Relaxed point defects in Al2GeSe (I-42d)

Each is one defect in a periodic cell, named by the atoms that it adds and removes. Nearby atoms may have rearranged, and its site needn't be the most stable one. Unless it was free, the lattice is the bulk crystal's, which may come from another functional.

One interstitial Ge atom (Al24Ge13Se12, charge -2), loosely relaxed in r2SCAN:
49
Lattice="2.8616 -8.5848 -5.7883 2.8616 8.5848 -5.7883 8.5848 -2.8616 5.7883" pbc="T T T"
Ge 5.648 -2.955 -8.67
Ge 5.564 2.931 -8.643
Al 7.325 -1.748 -7.431
Al 4.255 -4.258 -7.179
Al 4.161 1.591 -7.106
Se 6.656 0.374 -6.906
Se 11.378 -0.021 -5.787
Se 5.697 5.711 -5.773
Se 5.65 -5.795 -5.733
Ge 8.551 -2.878 -5.693
Ge 14.229 -2.854 -5.669
Ge 8.552 2.867 -5.717
Ge 4.973 0.41 -5.103
Al 7.044 1.433 -4.353
Al 7.205 -4.37 -4.336
Al 4.091 -1.615 -4.258
Al 9.874 -1.396 -4.316
Al 4.125 4.252 -4.34
Al 12.906 -4.296 -4.243
Al 4.106 -7.237 -4.113
Se 5.945 -8.711 -3.117
Ge 8.561 0.097 -2.968
Ge 8.53 -5.774 -2.856
Se 5.705 -2.942 -2.851
Se 11.376 -2.834 -2.86
Se 11.392 2.925 -2.877
Ge 8.589 5.722 -2.87
Ge 2.774 -0.051 -2.844
Se 5.665 2.998 -2.76
Al 9.979 -4.396 -1.462
Al 7.21 -1.316 -1.546
Al 4.258 1.328 -1.466
Al 9.989 -10.119 -1.4
Al 7.044 -7.105 -1.436
Al 4.25 -4.437 -1.419
Al 9.854 1.472 -1.441
Al 7.098 4.476 -1.382
Al 1.349 -1.301 -1.343
Ge 5.789 0.004 -0.114
Ge 11.257 0.151 -0.052
Ge 11.346 -5.784 -0.026
Se 8.583 -2.842 -0.023
Se 8.485 2.936 0.044
Al 4.54 -1.49 1.3
Al 10.008 -7.118 1.446
Al 7.05 -4.251 1.437
Al 10.126 -1.413 1.443
Al 7.006 1.411 1.456
Se 8.543 -0.034 2.911

One interstitial Ge atom (Al24Ge13Se12, charge -4), relaxed in r2SCAN:
49
Lattice="2.8616 -8.5848 -5.7883 2.8616 8.5848 -5.7883 8.5848 -2.8616 5.7883" pbc="T T T"
Ge 5.633 -2.919 -8.716
Al 7.078 -1.532 -7.304
Al 4.235 1.491 -7.334
Al 4.24 -4.23 -7.176
Ge 3.016 3.144 -6.06
Se 5.66 -0.022 -5.851
Ge 8.474 2.767 -5.938
Se 5.749 -5.753 -5.793
Ge 8.488 -2.824 -5.804
Ge 2.913 -2.801 -5.721
Se 11.256 -0.017 -5.679
Ge 2.89 8.502 -5.73
Al 4.245 4.432 -4.451
Al 4.187 -7.168 -4.371
Al 12.916 -4.324 -4.395
Al 7.182 1.43 -4.385
Al 7.218 -4.28 -4.299
Al 4.284 -1.51 -4.255
Al 9.758 -1.333 -4.333
Ge 8.629 -5.787 -3.018
Ge 2.805 -5.723 -2.97
Se 5.717 -8.607 -2.93
Se 5.777 -2.892 -2.886
Se 11.355 -2.868 -2.95
Ge 8.451 0.044 -2.87
Ge 3.106 0.055 -2.931
Se 5.708 2.952 -2.941
Se 10.794 -8.229 -1.931
Al 4.278 -4.368 -1.563
Al 1.438 -1.147 -1.602
Al 9.98 1.471 -1.596
Al 7.211 -7.096 -1.454
Al 10.021 -4.535 -1.495
Al 7.123 4.561 -1.517
Al 4.407 1.377 -1.419
Al 7.894 -0.796 -0.666
Se 8.523 3.065 -0.18
Se 8.546 -3.177 -0.097
Se 2.954 -2.801 -0.067
Ge 5.786 0.104 0.091
Ge 9.53 0.128 1.015
Al 10.024 -7.177 1.33
Al 6.911 -4.394 1.308
Al 4.451 -1.385 1.371
Al 7.383 1.331 1.555
Al 9.574 -2.091 1.924
Se 8.585 -5.603 2.745
Ge 5.714 -2.867 2.772
Al 7.785 -2.035 3.745

One interstitial Ge atom (Al24Ge13Se12, charge +1, atomic moments summing to 0.5 μB), relaxed in r2SCAN:
49
Lattice="2.8616 -8.5848 -5.7883 2.8616 8.5848 -5.7883 8.5848 -2.8616 5.7883" pbc="T T T"
Ge 5.735 2.818 -8.664
Ge 5.713 -2.798 -8.643
Al 4.349 -4.204 -7.208
Al 7.139 -1.467 -7.2
Al 4.285 1.537 -7.214
Ge 2.923 -8.551 -5.766
Se 5.776 -5.736 -5.795
Ge 2.897 -2.919 -5.777
Se 11.46 -0.016 -5.753
Ge 8.589 2.786 -5.759
Ge 2.882 2.943 -5.783
Ge 8.561 -2.757 -5.728
Se 5.697 0.029 -5.735
Al 7.287 -4.315 -4.365
Al 4.181 -1.447 -4.351
Al 4.253 -7.145 -4.322
Al 13.01 -4.18 -4.285
Al 9.959 -1.418 -4.26
Al 7.186 1.474 -4.268
Al 4.189 4.377 -4.289
Se 5.756 -8.6 -2.892
Ge 8.571 -5.773 -2.923
Se 5.67 -2.968 -2.942
Ge 2.907 0.012 -2.908
Se 5.734 2.957 -2.851
Se 11.431 -2.855 -2.822
Ge 8.578 0.036 -2.829
Al 10.041 -4.528 -1.463
Al 7.073 -1.57 -1.503
Al 4.325 1.381 -1.5
Al 10.059 -10.109 -1.415
Al 7.168 -7.097 -1.435
Al 4.268 -4.457 -1.389
Al 1.498 -1.289 -1.41
Al 10.103 1.592 -1.445
Al 7.165 4.582 -1.424
Ge 8.575 -0.003 -0.181
Ge 5.716 -0.032 -0.07
Se 8.596 -3.095 -0.031
Se 2.892 -2.857 0.025
Se 8.597 3.13 0.008
Al 10.108 -1.467 1.449
Al 7.102 1.462 1.419
Al 10.161 -7.198 1.453
Al 7.046 -4.355 1.459
Al 4.431 -1.429 1.462
Se 8.675 -5.677 2.868
Ge 5.798 -2.829 2.875
Se 8.627 0.006 2.973

One interstitial Ge atom (Al24Ge13Se12, charge +3, atomic moments summing to 0.5 μB), loosely relaxed in r2SCAN:
49
Lattice="2.8616 -8.5848 -5.7883 2.8616 8.5848 -5.7883 8.5848 -2.8616 5.7883" pbc="T T T"
Ge 5.73 -2.846 -8.79
Ge 5.658 2.854 -8.67
Se 8.828 -0.304 -8.299
Al 4.145 -4.109 -7.47
Al 4.222 1.39 -7.28
Al 7.092 -1.706 -7.149
Se 5.577 -5.595 -6.074
Se 5.665 -0.08 -5.862
Ge 8.559 -3.048 -5.752
Se 5.701 5.682 -5.815
Se 11.605 -0.254 -5.611
Ge 4.035 -6.98 -4.636
Al 4.038 -1.429 -4.48
Al 7.049 -4.36 -4.392
Al 12.906 -4.307 -4.362
Al 7.137 1.381 -4.443
Al 4.143 4.237 -4.412
Al 9.805 -1.551 -4.304
Se 5.595 -2.846 -2.996
Ge 2.752 0.003 -3.025
Ge 8.513 0.017 -2.989
Se 5.676 2.833 -2.988
Ge 8.574 5.6 -2.96
Ge 8.4 -5.907 -2.886
Se 11.348 -2.957 -2.915
Al 5.688 -6.405 -2.757
Al 10.04 -10.154 -1.613
Al 7.014 -1.256 -1.556
Al 4.174 1.332 -1.591
Al 9.787 -4.37 -1.497
Al 4.262 -4.301 -1.467
Al 1.459 -1.388 -1.537
Al 9.969 1.303 -1.53
Al 7.121 4.299 -1.495
Al 7.43 -7.371 -1.118
Ge 11.299 -5.725 -0.172
Ge 5.718 -5.833 -0.135
Se 8.446 -2.812 -0.129
Ge 5.551 0.018 -0.094
Ge 11.428 -0.018 -0.119
Ge 11.408 5.649 -0.103
Se 8.559 2.824 -0.04
Al 7.069 -4.32 1.324
Al 10.038 -1.43 1.305
Al 6.944 1.401 1.302
Al 10.124 -7.114 1.406
Al 4.415 -1.476 1.439
Se 8.49 0.01 2.735
Se 8.555 -5.751 2.82

One interstitial Ge atom (Al24Ge13Se12, charge -1, atomic moments summing to 0.5 μB), loosely relaxed in r2SCAN:
49
Lattice="2.8616 -8.5848 -5.7883 2.8616 8.5848 -5.7883 8.5848 -2.8616 5.7883" pbc="T T T"
Ge 5.638 -2.986 -8.752
Al 7.229 -1.718 -7.471
Al 4.27 1.526 -7.39
Al 4.258 -4.241 -7.22
Se 6.38 0.39 -6.952
Se 5.677 -5.746 -5.767
Se 11.39 0.005 -5.813
Ge 2.894 2.768 -5.768
Ge 8.522 -2.813 -5.738
Ge 14.207 -2.843 -5.69
Ge 8.52 2.832 -5.723
Se 5.699 5.695 -5.746
Ge 5.038 0.449 -4.923
Al 9.842 -1.349 -4.356
Al 4.136 -7.154 -4.267
Al 7.207 -4.303 -4.341
Al 12.902 -4.302 -4.283
Al 4.196 4.218 -4.324
Al 4.016 -1.596 -4.224
Al 7.092 1.537 -4.173
Se 5.858 -8.654 -3.073
Ge 2.769 -5.564 -2.982
Ge 8.524 -5.747 -2.892
Se 5.688 -2.918 -2.852
Se 11.338 -2.843 -2.931
Ge 8.575 0.064 -2.877
Se 11.393 2.879 -2.861
Ge 8.577 5.711 -2.869
Ge 2.748 -0.09 -2.753
Se 5.686 3.035 -2.671
Al 9.945 -4.366 -1.479
Al 7.172 -1.337 -1.491
Al 9.988 -10.117 -1.432
Al 7.069 -7.073 -1.444
Al 4.25 -4.427 -1.42
Al 4.251 1.325 -1.435
Al 10.011 1.316 -1.384
Al 1.319 -1.35 -1.3
Al 7.151 4.48 -1.32
Ge 11.361 -5.727 -0.087
Ge 5.747 -0.009 -0.067
Se 8.566 -2.861 0.013
Se 8.56 2.862 0.039
Al 10.012 -7.06 1.373
Al 4.48 -1.466 1.374
Al 7.007 1.416 1.447
Al 7.02 -4.299 1.454
Al 10.12 -1.498 1.504
Se 8.551 -0.021 2.889

One interstitial Ge atom (Al24Ge13Se12, charge -3, atomic moments summing to 0.4 μB), relaxed in r2SCAN:
49
Lattice="2.8616 -8.5848 -5.7883 2.8616 8.5848 -5.7883 8.5848 -2.8616 5.7883" pbc="T T T"
Ge 5.643 -2.864 -8.742
Al 7.085 -1.511 -7.305
Al 4.229 1.487 -7.341
Al 4.249 -4.159 -7.192
Ge 2.956 3.049 -5.979
Ge 8.485 2.768 -5.92
Se 5.729 -5.713 -5.811
Ge 8.493 -2.819 -5.819
Se 5.663 -0.003 -5.837
Ge 2.913 -2.764 -5.719
Se 11.251 -0.021 -5.678
Al 4.187 -7.165 -4.402
Al 12.925 -4.288 -4.449
Al 7.194 1.428 -4.37
Al 4.218 4.379 -4.409
Al 7.197 -4.253 -4.319
Al 4.296 -1.491 -4.261
Al 9.759 -1.345 -4.332
Ge 8.579 -5.753 -3.013
Ge 2.803 -5.733 -2.985
Se 11.366 -2.867 -2.975
Se 5.711 -8.596 -2.937
Se 5.775 -2.876 -2.887
Ge 3.077 -0.016 -2.865
Ge 8.466 0.036 -2.857
Se 5.715 2.944 -2.923
Se 10.771 -8.132 -1.902
Al 4.307 -4.399 -1.595
Al 10.007 1.461 -1.611
Al 10.037 -4.535 -1.528
Al 1.563 -1.335 -1.471
Al 7.149 4.555 -1.502
Al 7.204 -7.1 -1.448
Al 4.361 1.407 -1.414
Al 7.844 -0.821 -0.68
Se 8.536 3.038 -0.177
Se 8.559 -3.187 -0.105
Se 2.969 -2.885 -0.025
Ge 0.075 -0.086 -0.039
Ge 5.741 0.097 0.063
Ge 9.428 0.147 1.049
Al 10.045 -7.185 1.297
Al 6.932 -4.405 1.328
Al 4.442 -1.379 1.393
Al 7.277 1.359 1.556
Al 9.662 -2.106 1.829
Se 8.622 -5.629 2.777
Ge 5.746 -2.851 2.779
Al 7.778 -1.902 3.72

One interstitial Al atom (Al25Ge12Se12, charge +3), relaxed in r2SCAN:
49
Lattice="2.8616 -8.5848 -5.7883 2.8616 8.5848 -5.7883 8.5848 -2.8616 5.7883" pbc="T T T"
Ge 5.809 -2.882 -8.667
Se 8.573 0.002 -8.686
Al 4.344 1.493 -7.3
Al 7.205 -1.432 -7.171
Al 4.32 -4.212 -7.121
Se 5.736 -5.736 -5.768
Ge 8.568 -2.875 -5.782
Se 5.706 0.018 -5.798
Ge 2.895 2.894 -5.818
Al 9.917 -1.412 -4.37
Al 7.297 1.445 -4.36
Al 4.39 4.296 -4.373
Al 4.19 -7.123 -4.303
Al 7.228 -4.287 -4.326
Al 13.013 -4.168 -4.326
Al 4.211 -1.447 -4.338
Ge 2.858 -5.671 -2.885
Ge 8.555 -5.702 -2.884
Se 5.726 -2.858 -2.908
Se 11.438 -2.849 -2.885
Ge 2.894 -0.006 -2.908
Ge 8.573 -0.027 -2.912
Se 5.74 2.845 -2.904
Al 10.038 1.364 -1.598
Al 7.079 4.506 -1.57
Al 4.326 -4.38 -1.451
Al 10.013 -4.404 -1.465
Al 1.451 -1.33 -1.474
Al 7.147 -1.345 -1.466
Al 7.146 -7.054 -1.447
Al 4.273 1.342 -1.447
Al 9.912 -10.192 -1.326
Se 8.588 -2.868 -0.053
Ge 5.7 -0.023 -0.052
Se 8.577 -8.573 0.004
Ge 5.737 -5.711 -0.015
Ge 11.446 -5.692 -0.01
Se 2.9 -2.837 -0.028
Ge 0.077 0.03 -0.012
Se 8.628 2.852 0.021
Al 10.126 -7.145 1.423
Al 7.081 -4.297 1.411
Al 10.107 -1.547 1.412
Al 4.385 -1.403 1.448
Al 6.898 1.436 1.425
Al 10.161 1.452 1.447
Ge 5.769 -2.843 2.839
Se 8.608 0.023 2.829
Se 8.618 -5.693 2.859

One interstitial Al atom (Al25Ge12Se12, charge +2, atomic moments summing to 0.4 μB), relaxed in r2SCAN:
49
Lattice="2.8616 -8.5848 -5.7883 2.8616 8.5848 -5.7883 8.5848 -2.8616 5.7883" pbc="T T T"
Ge 5.792 -2.844 -8.66
Al 4.369 1.484 -7.297
Al 4.299 -4.222 -7.151
Al 7.229 -1.44 -7.182
Se 5.741 -5.726 -5.782
Ge 8.578 -2.868 -5.781
Se 5.72 0.008 -5.803
Se 11.441 -0.004 -5.783
Ge 2.898 2.854 -5.822
Al 9.913 -1.411 -4.359
Al 7.282 1.444 -4.354
Al 4.359 4.309 -4.373
Al 4.192 -7.129 -4.322
Al 7.254 -4.294 -4.332
Al 12.979 -4.185 -4.337
Al 4.214 -1.452 -4.342
Se 5.728 -8.566 -2.904
Ge 2.866 -5.678 -2.902
Ge 8.593 -5.723 -2.901
Se 5.737 -2.865 -2.907
Se 11.44 -2.845 -2.885
Ge 2.898 -0.016 -2.902
Ge 8.574 -0.014 -2.905
Se 5.726 2.857 -2.918
Al 7.091 4.497 -1.556
Al 4.325 -4.386 -1.454
Al 10.012 -4.398 -1.462
Al 1.442 -1.329 -1.469
Al 7.146 -1.333 -1.461
Al 4.286 1.351 -1.458
Al 10.009 1.373 -1.546
Al 9.941 -10.198 -1.359
Al 7.172 -7.051 -1.449
Se 8.561 2.94 -0.055
Ge 5.739 -5.723 -0.018
Ge 11.443 -5.699 -0.01
Se 8.578 -2.871 -0.038
Se 2.902 -2.835 -0.029
Ge 0.057 0.01 0.004
Ge 5.729 0.02 -0.044
Al 10.113 -7.149 1.423
Al 7.051 -4.29 1.426
Al 10.094 -1.539 1.438
Al 4.406 -1.378 1.428
Al 7.015 1.435 1.429
Al 10.155 1.444 1.446
Ge 5.732 -2.83 2.836
Se 8.599 -5.7 2.87
Se 8.558 -0.065 2.924

Se in place of one Ge atom (Al24Ge11Se13, charge +2), relaxed in r2SCAN:
48
Lattice="2.8616 -8.5848 -5.7883 2.8616 8.5848 -5.7883 8.5848 -2.8616 5.7883" pbc="T T T"
Ge 5.765 -2.86 -8.695
Ge 5.675 2.851 -8.682
Al 4.285 -4.153 -7.231
Al 7.133 -1.505 -7.212
Al 4.284 1.502 -7.211
Se 5.705 -5.729 -5.808
Ge 8.566 -2.862 -5.806
Ge 2.862 -2.829 -5.788
Se 5.705 -0.002 -5.771
Ge 8.584 2.849 -5.789
Se 5.721 5.717 -5.779
Al 9.894 -1.438 -4.358
Al 4.271 -7.064 -4.271
Al 12.89 -4.379 -4.266
Al 7.243 -4.275 -4.332
Al 4.18 -1.429 -4.31
Al 7.254 1.423 -4.339
Al 4.2 4.257 -4.344
Se 5.703 -8.597 -2.933
Ge 8.584 -5.712 -2.909
Se 5.713 -2.86 -2.893
Se 11.456 -2.86 -2.932
Ge 2.858 0.047 -2.874
Ge 8.591 -0.005 -2.906
Se 5.726 2.854 -2.897
Se 11.441 2.876 -2.864
Ge 8.596 5.677 -2.898
Al 9.931 -10.032 -1.531
Al 7.157 -7.036 -1.466
Al 4.314 -4.411 -1.472
Al 1.523 -1.414 -1.514
Al 7.166 -1.335 -1.457
Al 7.126 4.391 -1.45
Al 10.001 -4.396 -1.449
Al 4.321 1.338 -1.431
Al 10.016 1.304 -1.449
Se 8.6 -8.598 -0.001
Se 8.592 -2.858 -0.01
Se 0.001 0.003 -0.001
Ge 5.753 0.004 -0.007
Ge 11.441 -0.011 0.001
Se 8.601 2.878 -0.023
Al 10.13 -7.132 1.433
Al 7.079 -4.293 1.412
Al 4.432 -1.42 1.444
Al 10.1 -1.435 1.437
Al 7.049 1.441 1.454
Se 8.599 -0.007 2.926

Se in place of one Al atom (Al23Ge12Se13, charge +3), relaxed in r2SCAN:
48
Lattice="2.8616 -8.5848 -5.7883 2.8616 8.5848 -5.7883 8.5848 -2.8616 5.7883" pbc="T T T"
Ge 5.712 -0.018 -11.505
Ge 5.837 -2.888 -8.694
Ge 5.656 2.774 -8.693
Se 8.67 -0.345 -8.415
Al 4.085 -4.045 -7.389
Al 4.296 1.386 -7.182
Al 7.105 -1.66 -7.042
Se 5.735 -5.372 -6.146
Ge 2.927 2.842 -5.799
Ge 8.764 -2.965 -5.693
Se 5.736 -0.057 -5.714
Al 7.037 -4.22 -4.414
Al 7.308 1.423 -4.353
Al 4.287 4.245 -4.377
Se 4.267 -7.186 -4.332
Al 4.09 -1.387 -4.325
Al 9.96 -1.401 -4.259
Al 12.885 -4.316 -4.207
Ge 8.532 -5.657 -3.032
Se 5.63 -2.84 -2.913
Ge 8.579 0.018 -2.852
Ge 2.806 0.074 -2.873
Se 5.806 2.871 -2.925
Se 11.409 -2.91 -2.818
Al 7.096 -7.084 -1.517
Al 4.319 -4.445 -1.46
Al 7.075 -1.302 -1.456
Al 10.104 1.311 -1.466
Al 4.268 1.445 -1.504
Al 7.244 4.344 -1.486
Al 10.002 -10.022 -1.422
Al 9.834 -4.347 -1.428
Al 1.514 -1.346 -1.399
Se 8.584 -8.552 -0.009
Ge 5.771 -5.733 -0.012
Ge 11.347 -5.642 -0.035
Se 2.923 -2.902 -0.003
Se 8.514 -2.794 -0.014
Ge 5.627 0.063 -0.026
Se 8.681 2.864 -0.007
Al 7.035 1.474 1.35
Al 10.111 -7.158 1.383
Al 7.13 -4.323 1.44
Al 10.094 -1.404 1.411
Al 4.461 -1.477 1.485
Se 8.519 0.05 2.822
Se 8.664 -5.729 2.923
Ge 5.847 -2.895 2.918

Se in place of one Al atom (Al23Ge12Se13, charge +1), relaxed in r2SCAN:
48
Lattice="2.8616 -8.5848 -5.7883 2.8616 8.5848 -5.7883 8.5848 -2.8616 5.7883" pbc="T T T"
Ge 5.757 -2.805 -8.76
Ge 5.638 2.804 -8.691
Se 8.671 -0.289 -8.442
Al 4.233 -4.059 -7.371
Al 4.269 1.385 -7.213
Al 7.146 -1.664 -7.128
Se 5.775 -5.43 -6.06
Se 5.733 -0.05 -5.763
Ge 8.604 2.838 -5.785
Ge 2.918 2.854 -5.815
Ge 8.637 -2.939 -5.721
Se 11.437 -0.012 -5.748
Se 4.251 -7.14 -4.363
Al 4.223 4.296 -4.363
Al 7.223 -4.32 -4.327
Al 12.923 -4.247 -4.302
Al 4.157 -1.425 -4.324
Al 9.883 -1.427 -4.304
Al 7.251 1.441 -4.333
Ge 8.516 -5.792 -2.891
Se 5.697 -2.87 -2.91
Se 11.381 -2.901 -2.869
Ge 8.565 0.017 -2.871
Ge 2.862 0.051 -2.898
Se 5.759 2.901 -2.908
Al 9.998 -9.982 -1.484
Al 4.335 -4.431 -1.467
Al 10.054 1.318 -1.458
Al 4.269 1.429 -1.469
Al 7.116 -7.142 -1.435
Al 9.893 -4.413 -1.433
Al 1.5 -1.294 -1.416
Al 7.09 -1.294 -1.441
Al 7.199 4.39 -1.43
Ge 11.381 -11.384 -0.013
Ge 11.417 -5.681 -0.031
Se 2.901 -2.884 -0.017
Se 8.546 -2.828 -0.019
Ge 5.649 0.048 -0.005
Se 8.635 2.861 -0.003
Al 10.11 -7.139 1.388
Al 7.101 -4.313 1.438
Al 10.119 -1.424 1.411
Al 7.034 1.455 1.412
Al 4.441 -1.455 1.492
Se 8.577 0.047 2.834
Se 8.644 -5.717 2.922
Ge 5.808 -2.898 2.918

Se in place of one Al atom (Al23Ge12Se13, charge +2, atomic moments summing to 0.5 μB), loosely relaxed in r2SCAN:
48
Lattice="2.8616 -8.5848 -5.7883 2.8616 8.5848 -5.7883 8.5848 -2.8616 5.7883" pbc="T T T"
Ge 5.784 -2.843 -8.736
Ge 5.646 2.791 -8.688
Se 8.67 -0.312 -8.428
Al 4.171 -4.059 -7.371
Al 4.275 1.384 -7.202
Al 7.117 -1.66 -7.097
Se 5.756 -5.419 -6.083
Ge 14.266 -2.829 -5.772
Se 11.441 0.014 -5.773
Ge 2.919 2.85 -5.813
Ge 8.695 -2.942 -5.715
Se 5.732 -0.052 -5.744
Al 7.142 -4.277 -4.359
Al 4.248 4.274 -4.372
Se 4.256 -7.162 -4.349
Al 12.906 -4.274 -4.265
Al 4.132 -1.41 -4.323
Al 9.919 -1.411 -4.283
Al 7.27 1.432 -4.339
Ge 8.53 -5.738 -2.947
Se 5.67 -2.859 -2.906
Se 11.392 -2.906 -2.851
Ge 8.568 0.017 -2.862
Ge 2.841 0.06 -2.888
Se 5.776 2.89 -2.916
Al 9.997 -9.996 -1.461
Al 7.107 -7.108 -1.468
Al 4.328 -4.437 -1.459
Al 10.073 1.318 -1.465
Al 4.275 1.431 -1.485
Al 7.219 4.373 -1.462
Al 9.875 -4.387 -1.426
Al 1.508 -1.317 -1.411
Al 7.089 -1.303 -1.444
Ge 5.751 -5.743 0.001
Ge 11.39 -5.667 -0.026
Se 2.908 -2.889 -0.011
Se 8.535 -2.817 -0.016
Ge 5.648 0.055 -0.014
Se 8.652 2.866 -0.009
Al 10.107 -7.147 1.389
Al 7.111 -4.318 1.438
Al 10.112 -1.419 1.409
Al 7.042 1.463 1.385
Al 4.45 -1.462 1.484
Se 8.558 0.045 2.832
Se 8.651 -5.719 2.923
Ge 5.824 -2.893 2.914

Ge in place of one Se atom (Al24Ge13Se11, charge -2), relaxed in r2SCAN:
48
Lattice="2.8616 -8.5848 -5.7883 2.8616 8.5848 -5.7883 8.5848 -2.8616 5.7883" pbc="T T T"
Ge 5.709 0.006 -11.542
Ge 5.764 -2.882 -8.674
Ge 5.677 2.877 -8.669
Al 4.283 -4.16 -7.231
Al 7.081 -1.469 -7.153
Al 4.361 1.449 -7.155
Se 5.714 -5.729 -5.793
Ge 8.589 -2.871 -5.827
Ge 5.726 -0.007 -5.8
Se 11.428 -0.011 -5.794
Ge 8.595 2.869 -5.755
Se 5.728 5.719 -5.785
Al 7.261 -4.28 -4.353
Al 4.27 -1.363 -4.425
Al 7.179 1.358 -4.429
Al 4.181 -7.137 -4.304
Al 12.979 -4.3 -4.289
Al 9.881 -1.454 -4.336
Al 4.185 4.258 -4.336
Se 5.737 -8.592 -2.916
Ge 8.575 -5.732 -2.903
Se 5.72 -2.884 -2.891
Se 11.425 -2.86 -2.909
Ge 2.853 -0.041 -2.903
Ge 8.599 0.046 -2.916
Se 5.741 2.867 -2.883
Al 4.311 -4.417 -1.453
Al 10.027 -4.4 -1.468
Al 7.169 -1.321 -1.499
Al 4.282 1.33 -1.478
Al 10.009 -10.116 -1.435
Al 7.131 -7.046 -1.449
Al 1.422 -1.313 -1.421
Al 10.019 1.326 -1.436
Al 7.157 4.382 -1.445
Ge 11.429 -5.709 0.015
Se 8.601 -2.843 -0.023
Ge 5.729 -0.005 -0.034
Ge 11.461 0.006 -0.036
Se 8.593 2.86 0.003
Al 10.115 -7.149 1.429
Al 7.079 -4.271 1.424
Al 4.399 -1.417 1.441
Al 10.155 -1.419 1.443
Al 7.045 1.424 1.435
Se 8.582 -5.709 2.9
Ge 5.733 -2.862 2.886
Se 8.578 -0.005 2.891

Al in place of one Se atom (Al25Ge12Se11, charge +1), relaxed in r2SCAN:
48
Lattice="2.8616 -8.5848 -5.7883 2.8616 8.5848 -5.7883 8.5848 -2.8616 5.7883" pbc="T T T"
Ge 5.682 -2.957 -8.872
Al 7.087 -1.483 -7.571
Al 4.315 1.464 -7.596
Al 4.344 -4.151 -7.25
Se 5.757 -5.648 -5.777
Ge 8.422 -2.672 -5.831
Ge 3.047 -2.64 -5.818
Al 5.696 0.021 -5.827
Ge 3.015 2.627 -5.799
Se 5.714 5.681 -5.786
Ge 8.426 2.667 -5.733
Al 4.213 -7.106 -4.421
Al 12.925 -4.321 -4.438
Al 9.923 -1.324 -4.444
Al 4.253 4.177 -4.391
Al 7.266 -4.207 -4.307
Al 4.29 -1.377 -4.041
Al 7.194 1.334 -4.025
Se 11.363 -2.873 -3.078
Se 5.753 -8.544 -3.024
Ge 2.893 -5.624 -3.034
Ge 8.593 -5.67 -2.864
Se 11.45 2.828 -2.887
Ge 8.54 5.729 -2.887
Ge 8.673 -0.097 -2.776
Ge 2.814 0.012 -2.752
Se 5.69 2.878 -2.774
Se 5.75 -2.921 -2.73
Al 10.034 -10.109 -1.497
Al 7.123 -7.048 -1.464
Al 4.244 -4.462 -1.395
Al 10.034 -4.313 -1.438
Al 1.386 -1.371 -1.383
Al 10.117 1.261 -1.404
Al 7.079 4.473 -1.417
Al 7.206 -1.385 -1.338
Al 4.272 1.343 -1.35
Se 8.643 -8.512 -0.066
Se 8.55 2.844 -0.052
Ge 11.42 -11.422 -0.004
Ge 5.762 0.012 0.017
Se 8.539 -2.953 0.104
Al 10.193 -6.997 1.356
Al 4.408 -1.437 1.401
Al 6.932 -4.414 1.517
Al 10.116 -1.508 1.487
Al 7.055 1.452 1.482
Se 8.622 0.023 2.894

Al in place of one Se atom (Al25Ge12Se11, charge +3), relaxed in r2SCAN:
48
Lattice="2.8616 -8.5848 -5.7883 2.8616 8.5848 -5.7883 8.5848 -2.8616 5.7883" pbc="T T T"
Ge 5.59 -2.843 -8.749
Al 7.37 -1.664 -7.507
Al 4.317 -4.327 -7.254
Al 4.302 1.497 -7.262
Al 4.653 -1.2 -6.822
Ge 2.9 -2.87 -5.863
Se 5.752 -5.723 -5.785
Ge 8.576 2.839 -5.8
Ge 2.888 2.853 -5.772
Ge 8.53 -2.806 -5.748
Al 12.897 -4.229 -4.472
Al 4.197 -7.141 -4.369
Al 9.882 -1.285 -4.431
Al 4.236 4.311 -4.377
Al 7.244 -4.29 -4.308
Al 4.054 -1.607 -4.044
Al 7.443 1.686 -4.042
Se 5.756 -8.553 -2.957
Se 11.365 -2.815 -3.003
Ge 2.893 -5.725 -2.9
Ge 8.598 -5.729 -2.891
Ge 2.85 0.072 -2.867
Ge 8.573 5.727 -2.896
Se 5.728 -2.919 -2.803
Ge 8.57 -0.035 -2.839
Se 5.676 2.944 -2.823
Al 10.025 -10.121 -1.482
Al 9.971 -4.309 -1.501
Al 10.032 1.34 -1.451
Al 7.168 -7.05 -1.441
Al 4.256 -4.409 -1.385
Al 7.154 -1.351 -1.39
Al 1.434 -1.347 -1.449
Al 4.326 1.322 -1.403
Al 7.144 4.453 -1.419
Se 8.621 -8.551 -0.037
Se 8.593 -2.872 0.018
Se 2.865 -2.841 0.011
Ge 0.027 0.03 -0.036
Ge 5.759 0.013 0.016
Se 8.561 2.867 -0.036
Al 4.431 -1.415 1.432
Al 10.1 -1.428 1.428
Al 7.074 1.448 1.447
Al 10.089 -7.164 1.493
Al 7.032 -4.296 1.455
Se 8.595 -5.716 2.873
Se 8.591 -0.008 2.867

Al in place of one Se atom (Al25Ge12Se11, charge -1), loosely relaxed in r2SCAN:
48
Lattice="2.8616 -8.5848 -5.7883 2.8616 8.5848 -5.7883 8.5848 -2.8616 5.7883" pbc="T T T"
Ge 5.665 -2.935 -8.807
Al 4.596 1.213 -7.455
Al 6.819 -1.276 -7.436
Al 4.254 -4.187 -7.275
Se 5.726 -5.705 -5.867
Ge 8.325 -2.63 -5.835
Se 11.407 -0.004 -5.813
Ge 3.163 2.617 -5.801
Ge 14.281 -2.836 -5.747
Se 5.742 5.711 -5.749
Al 5.715 0.018 -5.386
Al 4.216 -7.082 -4.392
Al 12.904 -4.329 -4.403
Al 7.203 -4.242 -4.366
Al 9.828 -1.379 -4.356
Al 4.163 -1.578 -4.313
Al 4.268 4.217 -4.333
Al 7.323 1.525 -4.232
Se 5.713 -8.527 -2.96
Ge 8.574 -5.704 -2.962
Se 11.376 -2.903 -3.002
Ge 2.89 -5.659 -2.944
Se 5.698 -2.938 -2.813
Ge 2.846 -0.099 -2.85
Ge 8.651 0.04 -2.798
Se 5.767 2.938 -2.781
Se 11.469 2.852 -2.848
Al 10.033 -10.089 -1.453
Al 7.142 -7.013 -1.469
Al 9.99 -4.393 -1.473
Al 7.163 -1.341 -1.457
Al 4.298 1.308 -1.486
Al 4.31 -4.442 -1.377
Al 1.412 -1.331 -1.364
Al 10.198 1.204 -1.381
Al 7.046 4.56 -1.401
Se 8.563 2.863 -0.062
Ge 11.373 -5.771 -0.037
Se 8.609 -2.851 0.01
Ge 5.73 0.001 -0.026
Ge 5.801 -5.69 0.062
Al 10.065 -7.163 1.416
Al 10.207 -1.502 1.445
Al 4.402 -1.395 1.446
Al 7.07 1.44 1.404
Al 7.085 -4.256 1.494
Se 8.615 -0.021 2.822
Ge 5.713 -2.82 2.92
